Relaxed structures: P21/c SrBiO3(10-1) on F-43m GaSb(110)

1 cell of SrBiO3(10-1) on 2 of GaSb(110), with [010] along [001]; the film is strained by +1.9% and −0.2% in the plane and −0.6% along its normal. The learned potential PET-MAD placed the film on the substrate, for up to three pairs of terminations. DFT then relaxed up to 6 Å on each side of the interface, with the rest of the substrate held and the rest of the film rigid, and the same atoms of each slab alone.

The interface (16 Bi, 22 Ga, 48 O, 22 Sb and 16 Sr atoms), relaxed in r2SCAN+rVV10:
124
Lattice="0 6.1097 0 -8.6404 0 0 0 0 60.48" pbc="T T F"
Sb -6.486 1.736 7.198
Sb -2.166 1.736 7.198
Ga -4.328 0.458 7.978
Ga -0.007 0.458 7.978
Ga -6.476 3.026 9.536
Ga -2.155 3.026 9.536
Sb -8.637 4.568 9.664
Sb -4.317 4.568 9.664
Ga -8.637 0.015 11.807
Ga -4.317 0.015 11.807
Sb -6.477 1.552 11.771
Sb -2.157 1.552 11.771
Ga -6.48 3.055 13.953
Ga -2.16 3.055 13.953
Sb -4.32 4.582 13.953
Sb 0 4.582 13.953
Ga -4.32 0 16.113
Ga 0 0 16.113
Sb -6.48 1.527 16.113
Sb -2.16 1.527 16.113
Ga -6.48 3.055 18.273
Ga -2.16 3.055 18.273
Sb -4.32 4.582 18.273
Sb 0 4.582 18.273
Ga -4.32 0 20.433
Ga 0 0 20.433
Sb -6.48 1.527 20.433
Sb -2.16 1.527 20.433
Ga -6.48 3.055 22.593
Ga -2.16 3.055 22.593
Sb -4.32 4.582 22.593
Sb 0 4.582 22.593
Sb -2.158 1.505 24.722
Ga -4.33 0.007 24.755
Sb -6.493 1.529 24.763
Ga 0 6.093 24.764
Ga -2.174 3.016 26.865
Ga -6.489 3.125 26.885
Sb -4.303 4.576 26.901
Sb -0.042 4.588 26.936
Sb -6.451 1.465 28.951
Ga -0.096 0.049 29.086
Sb -2.219 1.689 29.111
Ga -4.207 6.064 29.083
O -6.401 2.332 30.749
O -0.007 5.338 30.717
O -4.196 5.258 30.753
Bi -8.626 3.127 31.652
Bi -4.109 3.197 31.733
Sr -2.059 6.021 31.938
Sr -6.444 6.037 31.982
O -2.078 3.517 32.452
O -4.61 1.322 33.129
O -8.243 1.396 33.057
O -7.872 4.299 33.237
O -4.743 4.38 33.505
O -2.199 5.923 34.338
Sr -6.438 2.816 34.628
Bi -8.566 0.036 34.764
Bi -4.268 0.033 34.774
Sr -2.145 3.371 34.924
O -6.318 0.235 35.311
O -3.779 1.739 35.919
O -0.423 1.856 35.978
O -3.873 4.894 36.469
O -0.509 4.758 36.612
O -6.596 3.252 37.114
Sr -2.167 0.26 37.625
Bi -4.318 3.006 37.705
Bi 0 3.006 37.705
Sr -6.473 5.749 37.786
O -2.047 2.765 38.294
O -8.129 1.254 38.801
O -4.762 1.114 38.94
O -8.226 4.15 39.434
O -4.806 4.315 39.554
O -2.275 5.804 40.059
Sr -6.492 2.691 40.57
Sr -2.147 3.317 40.735
Bi -4.321 6.06 40.655
Bi -0.003 6.06 40.654
O -6.366 0.213 41.251
O -3.839 1.695 41.756
O -0.423 1.856 41.877
O -3.873 4.894 42.367
O -0.509 4.758 42.511
O -6.596 3.252 43.012
Sr -2.167 0.26 43.524
Bi -4.318 3.006 43.604
Bi 0 3.006 43.604
Sr -6.473 5.749 43.684
O -2.047 2.765 44.193
O -8.129 1.254 44.7
O -4.762 1.114 44.838
O -8.226 4.15 45.333
O -4.806 4.315 45.453
O -2.275 5.804 45.957
Sr -6.492 2.691 46.468
Sr -2.147 3.317 46.634
Bi -4.321 6.06 46.553
Bi -0.003 6.06 46.552
O -6.366 0.213 47.15
O -3.839 1.695 47.654
O -0.423 1.856 47.776
O -3.873 4.894 48.266
O -0.509 4.758 48.409
O -6.601 3.183 48.909
Sr -2.176 0.23 49.467
Bi -4.364 3.005 49.49
Bi -0.017 3 49.517
Sr -6.594 5.72 49.564
O -2.078 2.754 50.066
O -4.65 0.941 50.393
O -8.353 1.089 50.549
O -8.189 4.213 51.099
O -4.601 4.377 51.41
O -2.305 5.965 52.198
Bi -4.408 0.236 52.3
Sr -2.202 3.347 52.437
Bi -0.005 0.378 52.561
Sr -6.538 3.335 52.72
O -6.43 6.003 52.867
O -4.283 2.094 53.138
O -0.115 2.29 53.267

The strained slab of P21/c SrBiO3(10-1) alone (16 Bi, 48 O and 16 Sr atoms), relaxed in r2SCAN+rVV10:
80
Lattice="0 6.1097 0 -8.6404 0 0 0 0 35.84" pbc="T T F"
O -4.221 5.378 6.782
O -0.048 5.14 6.908
O -6.543 2.96 7.218
Sr -6.433 0.309 7.337
Bi -4.319 3.459 7.477
Sr -2.12 0.329 7.611
Bi -8.561 3.308 7.768
O -2.023 2.943 7.908
O -8.398 1.346 8.588
O -4.773 1.192 8.965
O -4.604 4.153 9.488
O -8.302 4.019 9.664
O -2.239 5.832 9.966
Sr -6.38 2.674 10.481
Bi -4.306 6.07 10.534
Sr -2.166 3.289 10.575
Bi -8.619 6.062 10.571
O -6.361 0.137 11.141
O -3.8 1.684 11.698
O -0.429 1.878 11.757
O -3.879 4.917 12.248
O -0.514 4.781 12.391
O -6.601 3.274 12.893
Sr -2.172 0.283 13.404
Bi -4.324 3.029 13.484
Bi -0.005 3.028 13.484
Sr -6.478 5.772 13.565
O -2.052 2.787 14.073
O -8.134 1.277 14.58
O -4.767 1.137 14.719
O -8.231 4.173 15.213
O -4.811 4.338 15.333
O -2.28 5.827 15.838
Sr -6.497 2.714 16.349
Bi -4.326 6.083 16.434
Bi -0.008 6.083 16.433
Sr -2.152 3.34 16.514
O -6.371 0.236 17.03
O -3.845 1.718 17.535
O -0.429 1.878 17.656
O -3.879 4.917 18.146
O -0.514 4.781 18.29
O -6.601 3.274 18.792
Sr -2.172 0.283 19.303
Bi -4.324 3.029 19.383
Bi -0.005 3.028 19.383
Sr -6.479 5.772 19.463
O -2.052 2.787 19.972
O -8.134 1.277 20.479
O -4.767 1.137 20.617
O -8.231 4.173 21.112
O -4.811 4.338 21.232
O -2.28 5.827 21.736
Sr -6.497 2.714 22.248
Bi -4.326 6.083 22.333
Bi -0.008 6.083 22.331
Sr -2.152 3.34 22.413
O -6.371 0.236 22.929
O -3.845 1.718 23.433
O -0.429 1.878 23.555
O -3.879 4.917 24.045
O -0.514 4.781 24.189
O -6.607 3.206 24.688
Sr -2.181 0.253 25.246
Bi -4.369 3.028 25.269
Bi -0.023 3.023 25.296
Sr -6.599 5.742 25.343
O -2.084 2.777 25.845
O -4.655 0.964 26.172
O -8.358 1.112 26.328
O -8.195 4.236 26.878
O -4.606 4.399 27.189
O -2.31 5.988 27.977
Bi -4.413 0.259 28.079
Sr -2.207 3.37 28.216
Bi -0.011 0.401 28.34
Sr -6.543 3.358 28.499
O -6.436 6.026 28.646
O -4.288 2.117 28.917
O -0.12 2.313 29.046

The interface (16 Bi, 22 Ga, 48 O, 22 Sb and 16 Sr atoms), relaxed in r2SCAN+rVV10:
124
Lattice="0 6.1097 0 -8.6404 0 0 0 0 60.48" pbc="T T F"
Sb -6.486 1.736 6.959
Sb -2.166 1.736 6.959
Ga -4.328 0.458 7.739
Ga -0.007 0.458 7.739
Ga -6.476 3.026 9.297
Ga -2.155 3.026 9.297
Sb -8.637 4.568 9.425
Sb -4.317 4.568 9.425
Sb -6.477 1.552 11.532
Sb -2.157 1.552 11.532
Ga -8.637 0.015 11.568
Ga -4.317 0.015 11.568
Ga -6.48 3.055 13.713
Ga -2.16 3.055 13.713
Sb -4.32 4.582 13.713
Sb 0 4.582 13.713
Ga -4.32 0 15.874
Ga 0 0 15.874
Sb -6.48 1.527 15.874
Sb -2.16 1.527 15.874
Ga -6.48 3.055 18.034
Ga -2.16 3.055 18.034
Sb -4.32 4.582 18.034
Sb 0 4.582 18.034
Ga -4.32 0 20.194
Ga 0 0 20.194
Sb -6.48 1.527 20.194
Sb -2.16 1.527 20.194
Ga -6.48 3.055 22.354
Ga -2.16 3.055 22.354
Sb -4.32 4.582 22.354
Sb 0 4.582 22.354
Ga -8.636 0.001 24.504
Ga -4.332 0.014 24.507
Sb -6.483 1.523 24.501
Sb -2.164 1.535 24.536
Ga -2.194 3.183 26.635
Sb -8.576 4.535 26.618
Ga -6.451 2.952 26.714
Sb -4.389 4.606 26.669
Ga -8.585 0.085 28.633
Sb -2.201 1.443 28.602
Ga -4.425 6.029 28.9
Sb -6.469 1.654 28.995
O -0.208 5.468 30.314
O -2.015 2.193 30.454
O -4.245 5.29 30.566
Bi -1.745 4.336 31.412
Bi -6.462 4.42 31.415
Sr -0.007 1.315 31.813
Sr -4.086 1.404 31.834
O -8.487 3.764 32.308
O -6.297 0.081 32.632
O -5.599 3.185 32.916
O -2.243 6.085 32.885
O -2.448 2.897 33.392
O -8.586 1.401 34.254
Sr -4.097 4.478 34.425
Bi -6.38 1.213 34.562
Bi -2.04 1.218 34.604
Sr -8.593 3.973 34.717
O -4.088 0.926 35.073
O -1.594 5.585 35.708
O -6.835 5.496 35.78
O -1.645 2.458 36.27
O -6.921 2.594 36.414
O -4.368 4.1 36.915
Sr -8.579 0.982 37.427
Bi -6.412 4.346 37.506
Bi -2.09 4.346 37.507
Sr -4.245 1.602 37.587
O -8.459 4.587 38.096
O -5.9 6.098 38.603
O -2.533 0.128 38.741
O -5.997 3.201 39.235
O -2.578 3.036 39.356
O -0.046 1.547 39.86
Sr -4.263 4.661 40.371
Bi -6.415 1.291 40.455
Bi -2.093 1.292 40.456
Sr -8.559 4.035 40.537
O -4.138 1.029 41.053
O -1.611 5.657 41.557
O -6.835 5.496 41.678
O -1.645 2.458 42.169
O -6.921 2.594 42.312
O -4.368 4.1 42.814
Sr -8.579 0.982 43.325
Bi -6.412 4.346 43.405
Bi -2.09 4.346 43.405
Sr -4.245 1.602 43.486
O -8.459 4.587 43.994
O -5.9 6.098 44.501
O -2.533 0.128 44.64
O -5.997 3.201 45.134
O -2.578 3.036 45.255
O -0.047 1.547 45.759
Sr -4.263 4.661 46.27
Bi -6.415 1.291 46.354
Bi -2.093 1.292 46.355
Sr -8.559 4.035 46.435
O -4.138 1.029 46.951
O -1.611 5.657 47.456
O -6.835 5.496 47.577
O -1.645 2.458 48.068
O -6.921 2.594 48.211
O -4.357 4.171 48.726
Sr -8.545 0.987 49.227
Bi -6.407 4.336 49.281
Bi -2.072 4.421 49.34
Sr -4.284 1.572 49.404
O -8.473 4.509 49.856
O -6.187 0.164 50.209
O -2.21 0.42 50.262
O -5.929 3.119 50.89
O -8.433 1.42 51.66
O -2.329 3.159 51.83
O -4.299 0.716 52.219
Bi -6.417 1.013 52.201
Bi -2.125 1.121 52.232
Sr -8.304 3.805 52.274
Sr -4.675 4.096 52.722
O -6.709 5.368 53.111
O -6.424 2.55 53.501

The strained slab of P21/c SrBiO3(10-1) alone (16 Bi, 48 O and 16 Sr atoms), relaxed in r2SCAN+rVV10:
80
Lattice="0 6.1097 0 -8.6404 0 0 0 0 38.4" pbc="T T F"
O -1.994 5.462 7.62
O -2.023 2.179 8.066
Sr -3.898 0.652 8.429
Sr -0.276 0.679 8.904
Bi -6.463 4.13 8.918
Bi -2.121 3.961 8.95
O -4.228 4.258 9.036
O -6.366 0.076 9.232
O -0.08 4.329 9.477
O -2.463 0.017 10.292
O -2.353 3.194 10.942
O -6.306 3.443 10.882
O -0.025 1.435 11.315
Sr -4.254 4.629 11.74
Bi -6.474 1.368 11.829
Bi -2.102 1.26 11.893
Sr -8.635 4.043 11.945
O -4.149 1.095 12.414
O -6.84 5.472 13.059
O -1.588 5.684 13.062
O -1.649 2.433 13.55
O -6.925 2.57 13.693
O -4.372 4.076 14.195
Sr -8.583 0.958 14.707
Bi -6.416 4.322 14.786
Bi -2.094 4.322 14.786
Sr -4.249 1.578 14.867
O -8.463 4.563 15.376
O -5.905 6.074 15.883
O -2.538 0.104 16.021
O -6.002 3.177 16.515
O -2.582 3.012 16.636
O -0.051 1.523 17.14
Bi -6.419 1.267 17.735
Bi -2.097 1.268 17.736
Sr -4.267 4.637 17.651
Sr -8.563 4.011 17.817
O -4.142 1.005 18.332
O -1.615 5.633 18.837
O -6.84 5.472 18.958
O -1.649 2.433 19.449
O -6.925 2.57 19.592
O -4.372 4.076 20.094
Sr -8.583 0.958 20.605
Bi -6.416 4.322 20.685
Bi -2.094 4.322 20.685
Sr -4.249 1.578 20.766
O -8.463 4.563 21.274
O -5.905 6.074 21.781
O -2.538 0.104 21.92
O -6.002 3.177 22.414
O -2.582 3.012 22.534
O -0.051 1.523 23.039
Sr -4.267 4.637 23.55
Bi -6.419 1.267 23.634
Bi -2.097 1.268 23.635
Sr -8.563 4.011 23.715
O -4.142 1.005 24.231
O -1.615 5.633 24.736
O -6.84 5.472 24.857
O -1.649 2.433 25.347
O -6.925 2.57 25.491
O -4.362 4.147 26.006
Sr -8.549 0.963 26.506
Bi -6.411 4.312 26.561
Bi -2.076 4.397 26.619
Sr -4.288 1.548 26.684
O -8.478 4.485 27.136
O -6.191 0.14 27.489
O -2.214 0.396 27.542
O -5.934 3.095 28.17
O -8.437 1.396 28.939
O -2.333 3.135 29.109
O -4.303 0.692 29.499
Bi -6.421 0.989 29.481
Bi -2.129 1.097 29.512
Sr -8.308 3.781 29.553
Sr -4.679 4.072 30.002
O -6.714 5.343 30.39
O -6.428 2.526 30.78
